Relaxed structures from a DFT study of interstitial H in amorphous In-Ga-Zn oxide (In:Ga:Zn = 3:1:2)

They can include metastable forms and reference structures, such as a clean host or a free molecule. Learned potentials proposed many of the starting structures, and made any amorphous part.

A periodic cell (Ga12HIn36O96Zn24, charge -1), relaxed in r2SCAN:
169
Lattice="13.0442 0 0 0 13.0442 0 0 0 13.0442" pbc="T T T"
O 11.767 9.981 0.078
O 3.344 0.083 0.179
O 8.926 9.664 0.191
O 5.931 1.492 0.306
In 2.244 11.334 0.542
O 8.934 1.728 0.616
O 1.204 7.988 0.708
Ga 12.176 1.417 0.827
In 7.583 0.168 0.886
O 0.908 1.751 0.909
In 10.281 11.215 1.047
O 9.619 4.268 1.058
O 8.221 6.915 1.062
O 11.768 12.731 1.216
O 6.272 4.485 1.333
O 3.639 5.661 1.256
Ga 7.961 8.669 1.383
O 6.11 8.983 1.427
O 3.472 2.47 1.528
Zn 5.297 7.017 1.65
O 4.208 11.241 1.592
In 12.747 9.018 1.781
In 4.537 0.564 1.887
In 10.027 6.125 1.899
Ga 9.491 2.732 2.064
O 8.726 11.997 2.129
Zn 4.409 4.07 2.157
In 2.218 6.939 2.207
O 11.338 2.332 2.319
O 1.207 11.013 2.337
O 11.191 7.739 2.553
O 6.372 0.186 2.74
In 1.898 1.898 2.786
O 11.368 10.374 2.767
O 3.836 8.073 2.877
In 4.75 9.916 3.02
O 8.5 9.118 3.074
In 12.472 12.09 3.073
O 11.512 5.18 3.312
O 8.293 2.817 3.413
In 7.155 4.698 3.363
O 0.894 3.565 3.46
O 5.892 6.525 3.481
O 0.811 8.051 3.455
Ga 12.088 3.497 3.572
O 5.439 3.381 3.657
O 8.719 6.076 3.717
O 0.776 0.445 3.796
O 3.431 0.625 3.781
O 2.775 5.653 3.85
In 7.887 11.405 3.886
Zn 2.317 12.017 3.861
Zn 10.301 9.216 3.969
In 6.759 1.606 4.244
In 12.267 6.86 4.251
In 7.201 7.963 4.266
O 6.294 10.152 4.342
O 3.386 10.498 4.514
Zn 1.834 9.242 4.673
O 11.383 12.723 4.715
Ga 1.762 4.487 4.827
In 4.101 6.963 4.871
O 7.876 0.029 5.154
O 11.949 2.949 5.344
O 9.269 10.475 5.265
Zn 4.887 3.951 5.43
O 11.505 8.452 5.368
In 12.693 1.028 5.624
O 2.92 3.314 5.601
O 7.176 4.576 5.605
O 0.437 5.526 5.708
Zn 8.841 5.687 5.696
O 0.963 10.775 5.678
O 2.576 7.994 5.922
O 5.445 8.235 5.885
O 5.567 2.045 5.986
In 3.505 1.324 6.072
O 8.075 7.651 6.065
In 4.644 10.183 6.261
In 10.354 12.029 6.331
O 1.466 0.628 6.51
O 4.736 5.604 6.452
Zn 12.027 4.452 6.625
Zn 12.653 9.668 6.564
O 10.553 5.765 6.695
O 3.685 12.162 6.728
Zn 1.27 6.976 6.886
Ga 1.805 11.871 6.9
In 8.225 9.617 6.97
Zn 7.381 12.592 6.959
In 7.124 3.145 7.178
Zn 11.026 7.557 7.167
O 6.405 10.948 7.172
O 11.313 0.688 7.286
O 9.151 3.572 7.275
In 6.355 6.946 7.393
Zn 10.392 2.253 7.526
O 11.849 11.076 7.643
O 12.886 8.06 7.668
O 7.687 1.21 7.809
O 9.051 11.49 7.862
O 9.802 8.686 8.079
Zn 3.928 5.358 8.168
O 3.665 1.525 8.268
O 8.111 6.084 8.251
O 4.04 9.749 8.34
O 11.515 3.812 8.444
Ga 9.816 4.979 8.42
O 2.226 6.421 8.456
O 7.142 8.659 8.611
Zn 3.852 12.724 8.617
O 1.561 11.824 8.723
Zn 12.584 12.643 8.738
O 6.147 4.001 8.83
Zn 3.311 8.024 8.88
O 4.972 6.894 9.11
In 5.886 10.336 9.231
In 10.475 10.398 9.159
O 0.113 1.31 9.345
O 3.122 4.005 9.254
Ga 8.698 7.63 9.396
In 1.994 2.098 9.458
O 10.322 6.479 9.6
Zn 0.089 8.123 9.586
In 7.774 0.706 9.752
H 9.043 4.138 9.759
Zn 7.519 4.905 9.913
In 4.778 2.962 10.005
O 7.283 11.773 9.963
In 1.66 5.326 10.207
O 1.892 8.751 10.166
O 4.316 11.813 10.216
In 12.132 2.831 10.302
In 2.465 10.73 10.324
O 11.887 9.358 10.438
O 11.342 12.088 10.353
O 9.146 9.308 10.543
O 6.086 1.466 10.588
O 9.456 1.568 10.571
O 13.002 6.45 10.587
Zn 5.908 7.506 10.74
O 0.989 3.463 10.808
O 7.696 6.704 10.812
O 3.306 1.642 11.069
Ga 11.315 5.952 11.097
O 6.107 9.441 11.208
Ga 10.454 0.254 11.438
O 11.058 4.178 11.405
Zn 12.546 10.879 11.504
O 2.836 6.369 11.557
In 7.92 10.7 11.609
In 4.893 0.218 11.729
O 1.2 11.59 11.789
O 7.546 4.05 11.91
O 4.756 3.943 11.957
Zn 2.102 8.111 12.045
In 10.514 8.669 12.014
O 11.513 1.602 12.159
In 9.436 3.192 12.176
O 3.208 9.822 12.358
O 9.286 12.23 12.386
Ga 4.149 5.585 12.503
O 5.542 6.8 12.641
Zn 7.43 5.948 12.679
O 10.784 6.782 12.657
O 6.371 11.86 12.726
Zn 2.453 1.886 12.788
Ga 6.2 3.289 12.973
In 5.152 10.107 12.962

A periodic cell (Ga12HIn36O96Zn24, charge -1), relaxed in HSE06:
169
Lattice="13.0442 0 0 0 13.0442 0 0 0 13.0442" pbc="T T T"
O 11.744 9.97 0.081
O 3.356 0.081 0.19
O 8.915 9.661 0.186
O 5.929 1.506 0.291
O 8.918 1.725 0.63
In 2.276 11.328 0.554
O 1.207 7.987 0.716
Ga 12.156 1.41 0.836
In 7.566 0.173 0.897
O 0.885 1.748 0.907
O 9.637 4.257 1.069
O 8.243 6.911 1.056
In 10.27 11.209 1.055
O 11.745 12.727 1.237
O 3.65 5.692 1.258
O 6.26 4.483 1.35
Ga 7.969 8.661 1.385
O 6.117 8.974 1.418
O 3.447 2.484 1.527
O 4.233 11.23 1.586
Zn 5.311 7.013 1.653
In 12.701 8.952 1.749
In 4.533 0.607 1.879
In 9.996 6.095 1.954
Ga 9.478 2.727 2.075
O 8.69 11.963 2.117
Zn 4.395 4.078 2.159
In 2.231 6.957 2.215
O 11.326 2.334 2.325
O 1.257 11.066 2.348
O 11.183 7.701 2.552
O 6.355 0.233 2.721
O 11.391 10.35 2.746
In 1.875 1.893 2.772
O 3.836 8.083 2.895
In 4.753 9.915 3.017
O 8.51 9.079 3.078
In 12.496 12.064 3.059
O 11.518 5.175 3.338
O 8.269 2.812 3.408
In 7.131 4.688 3.379
O 0.8 8.049 3.435
O 0.898 3.56 3.463
O 5.898 6.539 3.494
Ga 12.093 3.491 3.571
O 3.414 0.643 3.744
O 5.422 3.385 3.664
O 8.704 6.031 3.727
O 0.748 0.464 3.778
O 2.775 5.66 3.846
Zn 2.353 12.028 3.831
In 7.9 11.409 3.899
Zn 10.312 9.211 3.97
In 6.736 1.617 4.245
In 12.282 6.856 4.248
In 7.179 7.987 4.272
O 6.311 10.15 4.308
O 3.412 10.503 4.521
Zn 1.852 9.24 4.664
O 11.42 12.655 4.722
Ga 1.769 4.487 4.82
In 4.099 6.966 4.878
O 7.836 0.034 5.131
O 11.953 2.926 5.334
O 9.273 10.479 5.263
Zn 4.895 3.956 5.448
O 11.515 8.431 5.366
In 12.691 1.009 5.597
O 2.918 3.325 5.618
O 7.154 4.531 5.608
O 0.437 5.514 5.703
Zn 8.807 5.67 5.71
O 0.983 10.74 5.706
O 2.555 7.963 5.899
O 5.43 8.257 5.878
O 5.552 2.04 5.991
In 3.49 1.345 6.103
O 8.053 7.666 6.057
In 4.666 10.212 6.26
In 10.404 11.988 6.342
O 1.459 0.609 6.479
O 4.747 5.629 6.459
Zn 12.01 4.44 6.604
Zn 12.672 9.646 6.583
O 10.539 5.751 6.692
O 3.691 12.179 6.72
Zn 1.268 6.957 6.895
Ga 1.818 11.866 6.89
Zn 7.414 12.593 6.949
In 8.24 9.618 6.973
In 7.12 3.129 7.191
Zn 11.028 7.54 7.169
O 6.432 10.944 7.16
O 11.323 0.675 7.263
O 9.14 3.555 7.263
In 6.345 6.985 7.394
Zn 10.395 2.244 7.517
O 12.884 8.041 7.678
O 11.871 11.063 7.666
O 7.682 1.203 7.824
O 9.081 11.473 7.847
O 9.807 8.686 8.077
Zn 3.944 5.377 8.184
O 8.093 6.088 8.228
O 3.614 1.528 8.278
O 4.079 9.763 8.321
O 11.502 3.789 8.431
Ga 9.807 4.961 8.403
O 2.241 6.435 8.466
O 7.153 8.672 8.607
Zn 3.776 12.72 8.632
O 1.613 11.841 8.725
Zn 12.579 12.668 8.743
O 6.145 3.974 8.839
Zn 3.323 8.05 8.874
O 4.984 6.92 9.108
In 5.902 10.351 9.224
In 10.485 10.391 9.163
O 3.135 4.022 9.273
O 0.116 1.328 9.367
Ga 8.702 7.621 9.373
In 1.988 2.128 9.479
O 10.312 6.46 9.573
Zn 0.099 8.132 9.597
H 9.035 4.118 9.74
In 7.745 0.717 9.763
Zn 7.517 4.911 9.895
In 4.769 2.973 10.026
O 7.294 11.778 9.956
In 1.673 5.35 10.209
O 1.909 8.773 10.171
O 4.301 11.819 10.23
In 12.131 2.85 10.298
O 11.886 9.366 10.441
In 2.465 10.744 10.354
O 11.341 12.095 10.358
O 9.152 9.326 10.537
O 6.047 1.452 10.568
O 9.418 1.553 10.599
O 12.998 6.438 10.557
Zn 5.93 7.529 10.74
O 0.974 3.5 10.78
O 7.707 6.708 10.791
O 3.29 1.656 11.08
Ga 11.31 5.953 11.072
O 6.116 9.467 11.204
Ga 10.442 0.254 11.441
O 11.032 4.177 11.38
Zn 12.53 10.887 11.522
O 2.835 6.368 11.575
In 7.928 10.713 11.604
In 4.879 0.224 11.731
O 1.203 11.555 11.822
O 7.564 4.051 11.926
O 4.769 3.957 11.961
In 10.499 8.677 12.001
Zn 2.128 8.121 12.056
O 11.492 1.605 12.169
In 9.441 3.182 12.193
O 3.235 9.825 12.375
O 9.3 12.215 12.393
Ga 4.162 5.596 12.508
O 5.56 6.796 12.628
O 10.794 6.801 12.613
Zn 7.455 5.963 12.658
O 6.377 11.877 12.714
Zn 2.445 1.883 12.803
Ga 6.208 3.305 12.981
In 5.178 10.121 12.965

A periodic cell (Ga12HIn36O96Zn24, charge +1), relaxed in r2SCAN:
169
Lattice="13.0442 0 0 0 13.0442 0 0 0 13.0442" pbc="T T T"
O 11.774 9.992 0.102
O 3.352 0.081 0.19
O 8.937 9.672 0.212
O 5.93 1.478 0.26
O 8.911 1.714 0.597
In 2.243 11.341 0.566
O 1.219 8.001 0.72
Ga 12.183 1.413 0.81
In 7.555 0.168 0.904
O 0.91 1.743 0.902
O 9.684 4.251 1.002
O 8.275 6.922 0.969
In 10.28 11.233 1.057
O 11.766 12.739 1.214
O 6.322 4.449 1.275
O 3.684 5.659 1.266
Ga 7.969 8.651 1.391
O 6.116 8.964 1.433
O 3.482 2.457 1.556
O 4.216 11.242 1.597
Zn 5.302 7.02 1.661
In 10.089 6.139 1.809
In 12.798 9.091 1.814
In 4.53 0.551 1.913
Ga 9.511 2.723 2.034
Zn 4.437 4.05 2.145
O 8.711 12.001 2.128
In 2.235 6.938 2.199
O 11.348 2.33 2.283
O 1.172 11.015 2.34
O 11.224 7.767 2.507
O 6.375 0.243 2.767
In 1.883 1.881 2.799
O 11.357 10.412 2.793
O 3.865 8.056 2.887
In 4.747 9.916 3.024
O 8.492 9.101 3.087
In 12.44 12.139 3.111
O 8.297 2.819 3.349
In 7.185 4.691 3.299
O 11.497 5.193 3.284
O 0.912 3.6 3.396
Ga 12.111 3.513 3.502
O 5.933 6.508 3.499
O 0.846 8.068 3.465
O 8.743 6.071 3.602
O 5.477 3.446 3.692
O 0.762 0.457 3.847
O 3.418 0.627 3.812
O 2.785 5.648 3.846
In 7.883 11.449 3.9
Zn 2.277 12.021 3.894
Zn 10.288 9.238 3.964
In 12.294 6.877 4.185
In 6.788 1.663 4.283
In 7.174 8.003 4.291
O 6.287 10.197 4.351
O 3.377 10.501 4.508
Zn 1.854 9.228 4.718
Ga 1.744 4.491 4.8
O 11.363 12.757 4.772
In 4.106 6.95 4.857
O 7.892 0.072 5.174
O 11.94 2.977 5.257
O 11.477 8.424 5.346
O 9.254 10.513 5.287
Zn 4.812 3.914 5.442
Zn 9.029 5.612 5.436
O 2.888 3.313 5.606
O 7.562 4.353 5.63
In 12.588 1.086 5.729
O 0.41 5.522 5.683
O 0.952 10.761 5.684
O 5.445 8.278 5.848
O 2.59 7.95 5.941
O 5.578 2.078 6.044
In 3.466 1.315 6.085
O 8.123 7.662 6.055
In 4.657 10.267 6.234
O 4.822 5.593 6.44
In 10.303 12.102 6.376
O 1.382 0.652 6.57
Zn 12.058 4.367 6.579
Zn 12.622 9.678 6.55
O 10.503 5.688 6.716
O 3.63 12.194 6.707
Zn 1.242 6.955 6.873
Ga 1.747 11.887 6.903
In 8.224 9.662 6.982
Zn 7.404 12.646 6.966
Zn 11.001 7.569 7.098
O 6.4 11.026 7.19
In 7.119 3.192 7.266
H 8.401 6.704 7.287
O 11.133 0.798 7.374
In 6.169 7.106 7.456
O 12.85 8.051 7.649
O 11.84 11.104 7.639
O 7.943 1.283 7.799
O 9.044 11.487 7.922
O 8.09 6.262 8.121
O 9.788 8.664 8.09
Zn 9.978 2.069 8.222
Zn 3.93 5.327 8.152
O 3.645 1.514 8.278
O 4.056 9.738 8.279
O 11.513 3.77 8.374
O 2.227 6.411 8.432
Ga 10.064 5.026 8.471
O 8.803 3.694 8.641
O 7.119 8.713 8.615
Zn 3.749 12.699 8.629
O 1.595 11.842 8.743
Zn 12.548 12.653 8.735
O 6 4.081 8.798
Zn 3.244 8.056 8.833
O 4.9 6.923 9.145
O 3.068 3.987 9.222
In 5.837 10.363 9.248
In 10.495 10.374 9.169
O 0.091 1.291 9.375
In 1.967 2.08 9.457
Ga 8.663 7.699 9.461
O 10.247 6.464 9.637
Zn 0.084 8.124 9.568
In 7.745 0.646 9.753
Zn 7.448 4.768 9.91
In 4.715 2.939 9.986
O 7.264 11.744 9.984
In 1.672 5.327 10.195
O 1.874 8.752 10.168
O 4.3 11.8 10.219
In 12.147 2.834 10.294
O 9.543 1.492 10.37
In 2.439 10.734 10.371
O 11.377 12.052 10.362
O 6.067 1.456 10.521
O 12.974 6.41 10.508
O 11.876 9.326 10.462
O 9.142 9.261 10.58
O 7.642 6.585 10.695
O 0.97 3.473 10.823
Zn 5.869 7.494 10.767
O 3.291 1.635 11.072
O 10.842 4.19 11.102
Ga 11.323 5.954 11.105
O 6.11 9.422 11.214
Ga 10.475 0.228 11.403
Zn 12.556 10.854 11.527
O 2.822 6.351 11.58
In 7.916 10.685 11.633
In 4.889 0.211 11.727
O 7.604 3.99 11.806
O 1.189 11.604 11.821
O 4.79 3.948 11.916
Zn 2.117 8.109 12.056
In 10.531 8.67 12.075
O 11.433 1.662 12.163
In 9.486 3.135 12.199
O 3.204 9.825 12.365
O 9.289 12.239 12.356
Ga 4.156 5.57 12.504
Zn 7.426 5.916 12.645
O 5.562 6.776 12.633
O 10.827 6.757 12.664
O 6.37 11.85 12.729
Zn 2.463 1.872 12.805
Ga 6.229 3.262 12.911
In 5.151 10.1 12.97

A periodic cell (Ga12HIn36O96Zn24, charge +1), relaxed in HSE06:
169
Lattice="13.0442 0 0 0 13.0442 0 0 0 13.0442" pbc="T T T"
O 11.753 9.987 0.107
O 3.365 0.073 0.196
O 5.93 1.489 0.238
O 8.926 9.667 0.206
O 8.902 1.716 0.595
In 2.267 11.331 0.571
O 1.231 8.012 0.734
Ga 12.166 1.405 0.813
In 7.539 0.18 0.912
O 0.892 1.73 0.904
O 9.698 4.245 1
O 8.289 6.916 0.971
In 10.263 11.228 1.062
O 11.733 12.74 1.232
O 6.307 4.448 1.281
O 3.693 5.686 1.27
Ga 7.973 8.643 1.394
O 6.12 8.963 1.426
O 3.466 2.459 1.56
O 4.23 11.234 1.598
Zn 5.312 7.024 1.668
In 10.086 6.125 1.823
In 12.782 9.068 1.801
In 4.523 0.571 1.909
Ga 9.504 2.724 2.032
Zn 4.426 4.053 2.146
O 8.671 11.973 2.113
In 2.247 6.958 2.209
O 11.34 2.337 2.28
O 1.186 11.03 2.331
O 11.233 7.746 2.496
O 6.361 0.299 2.749
In 1.867 1.865 2.789
O 11.362 10.399 2.778
O 3.87 8.062 2.909
In 4.744 9.918 3.025
O 8.499 9.057 3.091
In 12.444 12.121 3.096
O 8.278 2.82 3.329
In 7.175 4.695 3.282
O 11.542 5.195 3.268
O 0.921 3.576 3.408
Ga 12.121 3.509 3.494
O 5.956 6.532 3.51
O 0.842 8.069 3.456
O 8.773 5.991 3.598
O 5.476 3.471 3.698
O 0.74 0.453 3.829
O 3.398 0.627 3.78
O 2.78 5.657 3.846
In 7.891 11.469 3.912
Zn 2.288 12.019 3.874
Zn 10.29 9.23 3.963
In 12.306 6.877 4.173
In 6.774 1.693 4.284
In 7.143 8.051 4.309
O 6.301 10.206 4.318
O 3.395 10.504 4.518
Zn 1.872 9.221 4.723
Ga 1.75 4.488 4.795
O 11.383 12.71 4.777
In 4.104 6.951 4.867
O 7.848 0.09 5.153
O 11.935 2.953 5.241
O 11.482 8.401 5.34
O 9.249 10.525 5.284
Zn 9.015 5.534 5.433
Zn 4.816 3.922 5.456
O 2.89 3.317 5.612
O 7.555 4.284 5.64
In 12.586 1.068 5.698
O 0.409 5.499 5.683
O 0.97 10.732 5.712
O 5.422 8.305 5.843
O 2.573 7.918 5.931
O 5.56 2.079 6.046
In 3.451 1.331 6.111
O 8.092 7.695 6.054
In 4.669 10.297 6.24
O 4.832 5.615 6.445
In 10.355 12.057 6.389
O 1.37 0.636 6.542
Zn 12.044 4.342 6.566
Zn 12.642 9.652 6.57
O 10.489 5.665 6.713
O 3.632 12.214 6.7
Zn 1.237 6.928 6.885
Ga 1.755 11.886 6.902
In 8.235 9.667 6.988
Zn 7.439 12.645 6.955
Zn 10.994 7.551 7.09
O 6.418 11.027 7.181
In 7.103 3.173 7.287
H 8.384 6.718 7.27
O 11.153 0.773 7.363
In 6.166 7.151 7.449
O 12.842 8.026 7.658
O 11.855 11.083 7.658
O 7.948 1.279 7.815
O 9.071 11.47 7.909
O 8.069 6.28 8.099
O 9.793 8.661 8.089
Zn 9.979 2.048 8.22
Zn 3.95 5.35 8.175
O 3.6 1.522 8.287
O 4.087 9.754 8.268
O 11.484 3.731 8.367
O 2.235 6.423 8.449
Ga 10.057 5.006 8.462
O 8.785 3.698 8.644
O 7.127 8.732 8.617
Zn 3.701 12.705 8.64
O 1.63 11.846 8.744
Zn 12.528 12.682 8.736
O 5.994 4.059 8.812
Zn 3.251 8.079 8.832
O 4.913 6.953 9.134
O 3.078 4.005 9.246
In 5.85 10.381 9.245
In 10.506 10.361 9.174
O 0.1 1.308 9.396
Ga 8.665 7.698 9.446
In 1.964 2.111 9.481
O 10.237 6.439 9.622
Zn 0.091 8.128 9.578
In 7.727 0.657 9.763
Zn 7.453 4.767 9.904
In 4.706 2.949 10.009
O 7.281 11.751 9.977
In 1.681 5.349 10.204
O 1.886 8.774 10.174
O 4.294 11.807 10.227
In 12.149 2.843 10.3
O 9.527 1.478 10.371
In 2.443 10.747 10.39
O 11.374 12.054 10.363
O 6.035 1.441 10.495
O 12.969 6.402 10.496
O 11.873 9.327 10.47
O 9.148 9.265 10.576
O 7.647 6.591 10.679
O 0.957 3.505 10.803
Zn 5.887 7.516 10.762
O 3.282 1.648 11.084
O 10.847 4.184 11.111
Ga 11.319 5.952 11.092
O 6.117 9.448 11.213
Ga 10.466 0.225 11.401
Zn 12.543 10.86 11.54
O 2.822 6.352 11.597
In 7.923 10.693 11.627
In 4.882 0.217 11.727
O 7.614 3.991 11.814
O 1.194 11.57 11.844
O 4.796 3.961 11.923
Zn 2.139 8.121 12.067
In 10.522 8.675 12.072
O 11.423 1.655 12.164
In 9.49 3.14 12.209
O 3.232 9.832 12.377
O 9.3 12.225 12.357
Ga 4.166 5.582 12.512
Zn 7.441 5.937 12.626
O 5.573 6.777 12.621
O 10.82 6.768 12.637
O 6.376 11.865 12.719
Zn 2.462 1.866 12.823
Ga 6.232 3.274 12.913
In 5.174 10.116 12.974

A periodic cell (Ga12HIn36O96Zn24, charge +1), relaxed in r2SCAN:
169
Lattice="13.0442 0 0 0 13.0442 0 0 0 13.0442" pbc="T T T"
O 11.759 10.007 0.101
O 3.281 0.113 0.221
O 8.928 9.702 0.211
O 5.892 1.497 0.29
O 8.844 1.777 0.65
In 2.224 11.334 0.562
O 1.216 8.018 0.734
Ga 12.126 1.471 0.799
In 7.526 0.178 0.892
O 0.849 1.824 0.897
O 8.269 6.958 1.036
In 10.265 11.269 1.027
O 9.665 4.277 1.11
O 11.752 12.777 1.167
O 6.352 4.467 1.287
O 3.664 5.662 1.275
Ga 7.959 8.693 1.401
O 6.109 9.003 1.441
O 3.45 2.488 1.559
O 4.198 11.264 1.588
Zn 5.284 7.052 1.686
In 12.784 9.101 1.818
In 4.493 0.577 1.92
In 10.068 6.179 1.882
Ga 9.476 2.726 2.116
Zn 4.446 4.067 2.142
O 8.701 12.027 2.12
In 2.236 6.955 2.218
O 11.319 2.338 2.335
O 1.16 11.032 2.345
O 11.213 7.804 2.559
O 6.338 0.217 2.747
In 1.853 1.911 2.788
O 11.339 10.446 2.766
O 3.861 8.083 2.902
In 4.738 9.952 3.025
O 8.48 9.142 3.098
In 12.429 12.169 3.062
O 11.519 5.225 3.289
O 0.883 3.601 3.448
In 7.188 4.715 3.371
O 8.295 2.825 3.461
O 5.918 6.525 3.512
O 0.844 8.079 3.469
Ga 12.079 3.538 3.558
O 5.475 3.433 3.677
O 8.727 6.122 3.662
O 0.739 0.483 3.825
O 3.393 0.646 3.821
O 2.814 5.661 3.863
Zn 10.308 9.237 3.937
In 7.893 11.417 3.892
Zn 2.258 12.035 3.912
In 12.299 6.892 4.229
In 6.742 1.618 4.257
In 7.155 8.035 4.306
O 6.28 10.177 4.362
O 3.385 10.524 4.523
Zn 1.867 9.244 4.694
O 11.348 12.77 4.727
Ga 1.762 4.508 4.806
In 4.129 6.961 4.894
O 7.828 0.037 5.169
O 11.904 3.014 5.332
O 11.525 8.486 5.348
O 9.249 10.457 5.286
Zn 4.796 3.919 5.415
O 2.886 3.32 5.621
Zn 8.908 5.819 5.58
In 12.6 1.095 5.684
O 7.448 4.489 5.665
O 0.457 5.566 5.68
O 0.976 10.79 5.68
O 2.612 7.997 5.948
O 5.467 8.236 5.916
O 5.56 2.071 6.024
In 3.454 1.318 6.092
O 8.06 7.612 6.103
In 4.641 10.201 6.265
In 10.419 11.944 6.332
O 1.394 0.653 6.54
O 4.836 5.556 6.466
Zn 12.135 4.454 6.633
O 10.559 5.787 6.622
Zn 12.712 9.658 6.571
H 9.62 3.522 6.731
O 3.654 12.183 6.745
Zn 1.278 6.987 6.885
Ga 1.77 11.9 6.917
In 8.218 9.62 7.007
Zn 7.445 12.559 6.97
Zn 11.023 7.635 7.09
In 7.079 3.145 7.198
O 6.411 10.942 7.204
O 11.246 0.654 7.341
In 6.4 6.921 7.423
O 9.289 3.445 7.641
O 12.879 8.042 7.675
O 11.883 11.036 7.667
O 7.836 1.219 7.85
O 9.079 11.497 7.876
Zn 3.903 5.359 8.139
O 9.793 8.68 8.088
Zn 9.858 1.599 8.15
O 3.628 1.532 8.292
O 4.038 9.729 8.332
Ga 10.055 5.215 8.388
O 8.212 5.929 8.397
O 11.708 4.218 8.494
O 2.237 6.426 8.454
O 7.158 8.608 8.635
Zn 3.787 12.724 8.648
Zn 12.587 12.654 8.749
O 1.562 11.867 8.751
O 6.191 3.912 8.894
Zn 3.319 8.015 8.882
O 5.01 6.842 9.12
O 3.093 4.011 9.243
In 5.848 10.3 9.246
In 10.502 10.376 9.184
O 0.04 1.371 9.326
In 1.942 2.108 9.471
Ga 8.698 7.666 9.482
Zn 0.086 8.121 9.595
O 10.34 6.594 9.672
In 7.653 0.611 9.821
O 7.283 11.684 9.936
In 4.714 2.943 10.008
Zn 7.316 5.023 9.988
O 9.535 1.451 10.189
In 12.096 2.956 10.189
In 1.659 5.341 10.211
O 1.894 8.743 10.167
O 4.293 11.809 10.233
In 2.442 10.726 10.352
O 11.388 12.081 10.364
O 11.889 9.342 10.476
O 6.013 1.434 10.597
O 9.159 9.301 10.579
O 13.021 6.47 10.657
O 0.933 3.496 10.826
Zn 5.869 7.512 10.79
O 7.678 6.731 10.878
O 3.251 1.663 11.09
O 10.738 4.238 11.059
Ga 11.337 5.981 11.131
O 6.091 9.433 11.219
Ga 10.456 0.277 11.352
Zn 12.555 10.87 11.533
O 2.851 6.374 11.559
In 7.909 10.688 11.631
In 4.809 0.21 11.77
O 7.609 4.021 11.812
O 1.194 11.612 11.805
O 4.808 3.975 11.922
Zn 2.087 8.105 12.058
In 10.526 8.666 12.071
O 11.326 1.742 12.162
In 9.496 3.234 12.312
O 9.247 12.311 12.32
O 3.192 9.828 12.37
Ga 4.15 5.587 12.519
O 5.537 6.808 12.676
O 10.815 6.762 12.705
O 6.35 11.865 12.709
Zn 2.405 1.912 12.808
Zn 7.391 5.929 12.756
Ga 6.239 3.272 12.921
In 5.135 10.11 12.971
